Relaxed surfaces of TaC2Ti2Ge2 (P-3m1)

Miller indices refer to the conventional cell with roughly a = 3.1 Å, c = 11.5 Å. A slab's termination, or an adsorbate's site, needn't be the most stable one. Unless it was free, the lattice is the bulk crystal's, which may come from another functional.

A (0001) slab (2 C, 2 Ge, 1 Ta and 2 Ti atoms), relaxed in r2SCAN:
7
Lattice="3.1156 0 0 -1.5578 2.6982 0 0 0 23.7475" pbc="T T F"
Ge 0 0 7.217
Ti 0 1.799 9.459
C 1.558 0.899 10.548
Ta 0 0 11.874
C 0 1.799 13.2
Ti 1.558 0.899 14.289
Ge 0 0 16.531

A (0001) slab with CO added as an adsorbate (9 C, 8 Ge, 1 O, 4 Ta and 8 Ti atoms), relaxed in r2SCAN with the first 16 atoms held:
30
Lattice="6.2312 0 0 -3.1156 5.3964 0 0 0 23.7475" pbc="T T F"
Ge 0 0 5.967
Ge 3.116 0 5.967
Ge -1.558 2.698 5.967
Ge 1.558 2.698 5.967
Ti 0 1.799 8.209
Ti 3.116 1.799 8.209
Ti -1.558 4.497 8.209
Ti 1.558 4.497 8.209
C 1.558 0.899 9.298
C 4.673 0.899 9.298
C 0 3.598 9.298
C 3.116 3.598 9.298
Ta 0 0 10.624
Ta 3.116 0 10.624
Ta -1.558 2.698 10.624
Ta 1.558 2.698 10.624
C 3.114 1.784 11.941
C 1.554 4.507 11.943
C 0.004 1.805 11.971
C -1.558 4.495 11.954
Ti 4.673 0.897 13.037
Ti 3.099 3.577 13.002
Ti 1.566 0.896 13.054
Ti 0.009 3.61 13.057
Ge -1.561 2.813 15.092
Ge 1.515 2.625 15.204
Ge 2.718 4.96 15.214
Ge 3.167 0.355 15.351
C -2.211 4.106 16.683
O -2.107 4.119 17.84

A (0001) slab with CO added as an adsorbate (9 C, 8 Ge, 1 O, 4 Ta and 8 Ti atoms), relaxed in r2SCAN with the first 16 atoms held:
30
Lattice="6.2312 0 0 -3.1156 5.3964 0 0 0 23.7475" pbc="T T F"
Ge 0 0 5.967
Ge 3.116 0 5.967
Ge -1.558 2.698 5.967
Ge 1.558 2.698 5.967
Ti 0 1.799 8.209
Ti 3.116 1.799 8.209
Ti -1.558 4.497 8.209
Ti 1.558 4.497 8.209
C 1.558 0.899 9.298
C 4.673 0.899 9.298
C 0 3.598 9.298
C 3.116 3.598 9.298
Ta 0 0 10.624
Ta 3.116 0 10.624
Ta -1.558 2.698 10.624
Ta 1.558 2.698 10.624
C 0 1.799 11.939
C 3.116 1.803 11.954
C -1.562 4.494 11.952
C 1.562 4.494 11.952
Ti 1.559 0.896 13.039
Ti 4.672 0.896 13.039
Ti 0 3.604 13.038
Ti 3.116 3.599 13.048
Ge 0 0.016 15.198
Ge 3.116 0.005 15.224
Ge -1.528 2.686 15.177
Ge 1.528 2.686 15.177
C 0 1.865 16.636
O 0 1.866 17.803

A (0001) slab with CO added as an adsorbate (9 C, 8 Ge, 1 O, 4 Ta and 8 Ti atoms), relaxed in r2SCAN with the first 16 atoms held:
30
Lattice="6.2312 0 0 -3.1156 5.3964 0 0 0 23.7475" pbc="T T F"
Ge 0 0 5.967
Ge 3.116 0 5.967
Ge -1.558 2.698 5.967
Ge 1.558 2.698 5.967
Ti 0 1.799 8.209
Ti 3.116 1.799 8.209
Ti -1.558 4.497 8.209
Ti 1.558 4.497 8.209
C 1.558 0.899 9.298
C 4.673 0.899 9.298
C 0 3.598 9.298
C 3.116 3.598 9.298
Ta 0 0 10.624
Ta 3.116 0 10.624
Ta -1.558 2.698 10.624
Ta 1.558 2.698 10.624
C 3.116 1.799 11.933
C 0 1.801 11.96
C -1.556 4.496 11.96
C 1.556 4.496 11.96
Ti 1.58 0.912 13.038
Ti 4.651 0.912 13.038
Ti 3.116 3.572 13.038
Ti 0 3.598 13.055
Ge 0 0 14.944
Ge 3.116 0.097 15.301
Ge 1.642 2.65 15.301
Ge 4.59 2.65 15.301
C 0 0 16.869
O 0 0 18.005

A (0001) slab (8 C, 8 Ge, 4 Ta and 8 Ti atoms), relaxed in r2SCAN with the first 16 atoms held:
28
Lattice="6.2312 0 0 -3.1156 5.3964 0 0 0 23.7475" pbc="T T F"
Ge 0 0 5.967
Ge 3.116 0 5.967
Ge -1.558 2.698 5.967
Ge 1.558 2.698 5.967
Ti 0 1.799 8.209
Ti 3.116 1.799 8.209
Ti -1.558 4.497 8.209
Ti 1.558 4.497 8.209
C 1.558 0.899 9.298
C 4.673 0.899 9.298
C 0 3.598 9.298
C 3.116 3.598 9.298
Ta 0 0 10.624
Ta 3.116 0 10.624
Ta -1.558 2.698 10.624
Ta 1.558 2.698 10.624
C 3.108 1.79 11.943
C -1.554 4.508 11.943
C 1.549 4.502 11.93
C 0.006 1.795 11.994
Ti 4.675 0.889 13.021
Ti 0.009 3.601 13.019
Ti 3.116 3.597 13.007
Ti 1.569 0.893 13.115
Ge 1.453 3.091 15.232
Ge 2.727 5.287 15.236
Ge 3.622 1.848 15.281
Ge -1.36 3.995 15.284
